Relaxed surfaces of Ga2GeSe4 (P21)

Miller indices refer to the conventional cell with roughly a = 7.6 Å, b = 6.2 Å, c = 8.1 Å, beta = 103.5°. A slab's termination, or an adsorbate's site, needn't be the most stable one. Unless it was free, the lattice is the bulk crystal's, which may come from another functional.

A (001) slab (8 Ga, 4 Ge and 16 Se atoms), relaxed in r2SCAN+rVV10:
28
Lattice="6.1797 0 0 0 7.6336 0 0 0 26.7911" pbc="T T F"
Ge 2.587 1.923 6.977
Se 0.007 5.734 7.017
Se 0.016 1.926 7.148
Se 3.039 3.945 8.417
Ga 5.493 3.945 8.367
Se 3.052 7.537 8.422
Ga 5.506 7.535 8.36
Ga 2.387 0.116 10.734
Se 6.131 0.14 10.672
Ga 2.37 3.706 10.727
Se 6.112 3.678 10.686
Se 3.079 5.716 11.954
Se 3.113 1.918 12.079
Ge 5.678 5.717 12.138
Ge 2.588 0.073 14.653
Se 0.023 3.872 14.713
Se 6.169 0.074 14.837
Se 3.023 2.112 16.105
Ga 5.46 2.085 16.064
Se 3.041 5.65 16.119
Ga 5.477 5.674 16.057
Ga 2.403 1.845 18.424
Se 6.129 1.845 18.374
Ga 2.417 5.889 18.431
Se 6.142 5.886 18.369
Se 3.106 3.864 19.643
Se 3.097 0.056 19.774
Ge 5.677 3.868 19.814
